Relaxed crystal structures

Ca3Fe2O5Br2 (I4/mmm), relaxed in r2SCAN+rVV10:
{"group": "I4/mmm", "cell": {"a": 3.847, "c": 25.109}, "sites": [["Ca", "2b", 0, 0, 0.5], ["Ca", "4e", 0, 0, 0.359], ["Fe", "4e", 0, 0, 0.0744], ["O", "8g", 0, 0.5, 0.0845], ["O", "2a", 0, 0, 0], ["Br", "4e", 0, 0, 0.1961]]}

Ca3Fe2O5Br2 (Imm2), relaxed in r2SCAN+rVV10:
{"group": "Imm2", "cell": {"a": 3.861, "b": 25.031, "c": 3.852}, "sites": [["Ca", "2b", 0, 0.5, 0.09], ["Ca", "4d", 0, 0.3589, 0.0207], ["Fe", "4d", 0, 0.0747, 0.0282], ["O", "4d", 0, 0.0853, 0.5223], ["O", "4d", 0, 0.416, 0.5154], ["O", "2a", 0, 0, 0.9976], ["Br", "4d", 0, 0.1962, 0.0215]]}

Ca3Co2O5Br2 (I4/mmm), relaxed in r2SCAN+rVV10:
{"group": "I4/mmm", "cell": {"a": 3.825, "c": 24.881}, "sites": [["Ca", "2b", 0, 0, 0.5], ["Ca", "4e", 0, 0, 0.3603], ["Co", "4e", 0, 0, 0.0723], ["O", "8g", 0, 0.5, 0.0831], ["O", "2a", 0, 0, 0], ["Br", "4e", 0, 0, 0.1951]]}

CaFeO2Br (Cmcm), relaxed in r2SCAN+rVV10:
{"group": "Cmcm", "cell": {"a": 3.731, "b": 21.049, "c": 4.056}, "sites": [["Ca", "4c", 0, 0.3788, 0.25], ["Fe", "4c", 0, 0.0448, 0.25], ["O", "4c", 0, 0.9508, 0.25], ["O", "4c", 0, 0.5659, 0.25], ["Br", "4c", 0, 0.1877, 0.25]]}

Ca3Fe2O4Br2 (I4/mmm), relaxed in r2SCAN+rVV10:
{"group": "I4/mmm", "cell": {"a": 3.89, "c": 22.926}, "sites": [["Ca", "2b", 0, 0, 0.5], ["Ca", "4e", 0, 0, 0.3647], ["Fe", "4e", 0, 0, 0.0566], ["O", "8g", 0, 0.5, 0.0694], ["Br", "4e", 0, 0, 0.1935]]}

Ca3Cr2O4Br2 (I4/mmm), relaxed in r2SCAN+rVV10:
{"group": "I4/mmm", "cell": {"a": 3.894, "c": 22.966}, "sites": [["Ca", "2b", 0, 0, 0.5], ["Ca", "4e", 0, 0, 0.3653], ["Cr", "4e", 0, 0, 0.0617], ["O", "8g", 0, 0.5, 0.0695], ["Br", "4e", 0, 0, 0.1934]]}

CaFeO2Br (P4mm), relaxed in r2SCAN+rVV10:
{"group": "P4mm", "cell": {"a": 3.786, "c": 5.927}, "sites": [["Ca", "1b", 0.5, 0.5, 0.243], ["Fe", "1a", 0, 0, 0.9563], ["O", "2c", 0.5, 0, 0.0358], ["Br", "1a", 0, 0, 0.529]]}

Ca3Co2O4Br2 (Immm), relaxed in r2SCAN+rVV10:
{"group": "Immm", "cell": {"a": 3.759, "b": 3.884, "c": 23.379}, "sites": [["Ca", "2c", 0.5, 0.5, 0], ["Ca", "4i", 0, 0, 0.3668], ["Co", "4i", 0, 0, 0.0592], ["O", "4j", 0.5, 0, 0.0661], ["O", "4j", 0.5, 0, 0.5692], ["Br", "4i", 0, 0, 0.192]]}

Ca2CoO2Br2 (I4/mmm), relaxed in r2SCAN+rVV10:
{"group": "I4/mmm", "cell": {"a": 3.93, "c": 16.383}, "sites": [["Ca", "4e", 0, 0, 0.4084], ["Co", "2a", 0, 0, 0], ["O", "4c", 0, 0.5, 0], ["Br", "4e", 0, 0, 0.1719]]}

Ca2NiO2Br2 (I4/mmm), relaxed in r2SCAN+rVV10:
{"group": "I4/mmm", "cell": {"a": 3.93, "c": 16.228}, "sites": [["Ca", "4e", 0, 0, 0.4097], ["Ni", "2a", 0, 0, 0], ["O", "4c", 0, 0.5, 0], ["Br", "4e", 0, 0, 0.1705]]}

Ca2FeO3Br (I4mm), relaxed in r2SCAN+rVV10:
{"group": "I4mm", "cell": {"a": 3.759, "c": 15.858}, "sites": [["Ca", "2a", 0, 0, 0.582], ["Ca", "2a", 0, 0, 0.3649], ["Fe", "2a", 0, 0, -0.0209], ["O", "4b", 0, 0.5, 0.9518], ["O", "2a", 0, 0, 0.0958], ["Br", "2a", 0, 0, 0.7669]]}

CaFeO2Br (P4/nmm), relaxed in r2SCAN+rVV10:
{"group": "P4/nmm", "origin": 1, "cell": {"a": 5.505, "c": 5.536}, "sites": [["Ca", "2c", 0, 0.5, 0.2191], ["Fe", "2a", 0, 0, 0], ["O", "4d", 0.25, 0.25, 0], ["Br", "2b", 0, 0, 0.5]]}

CaFeO2Br (C2/m), relaxed in r2SCAN+rVV10:
{"group": "C2/m", "cell": {"a": 10.121, "b": 3.824, "c": 8.946, "beta": 102.72}, "sites": [["Ca", "4i", 0.6064, 0, 0.2808], ["Fe", "4i", 0.1361, 0, -0.0022], ["O", "4i", 0.3193, 0, 0.9529], ["O", "4i", 1.0242, 0, 0.1566], ["Br", "4i", 0.3383, 0, 0.371]]}

Ca3Fe2O5Br2 (Cmmm), relaxed in r2SCAN+rVV10:
{"group": "Cmmm", "cell": {"a": 3.848, "b": 26.529, "c": 3.833}, "sites": [["Ca", "2c", 0.5, 0, 0.5], ["Ca", "4j", 0, 0.6335, 0.5], ["Fe", "4i", 0, 0.0705, 0], ["O", "4j", 0, 0.0804, 0.5], ["O", "4i", 0, 0.5798, 0], ["O", "2a", 0, 0, 0], ["Br", "4i", 0, 0.1864, 0]]}

Ca3Fe2O5Br2 (I4mm), relaxed in r2SCAN+rVV10:
{"group": "I4mm", "cell": {"a": 3.769, "c": 27.814}, "sites": [["Ca", "2a", 0, 0, 0.5588], ["Ca", "2a", 0, 0, 0.4335], ["Ca", "2a", 0, 0, 0.2212], ["Fe", "2a", 0, 0, -0.0026], ["Fe", "2a", 0, 0, 0.7826], ["O", "4b", 0, 0.5, 0.9814], ["O", "4b", 0, 0.5, 0.7669], ["O", "2a", 0, 0, 0.0638], ["Br", "2a", 0, 0, 0.8756], ["Br", "2a", 0, 0, 0.6625]]}
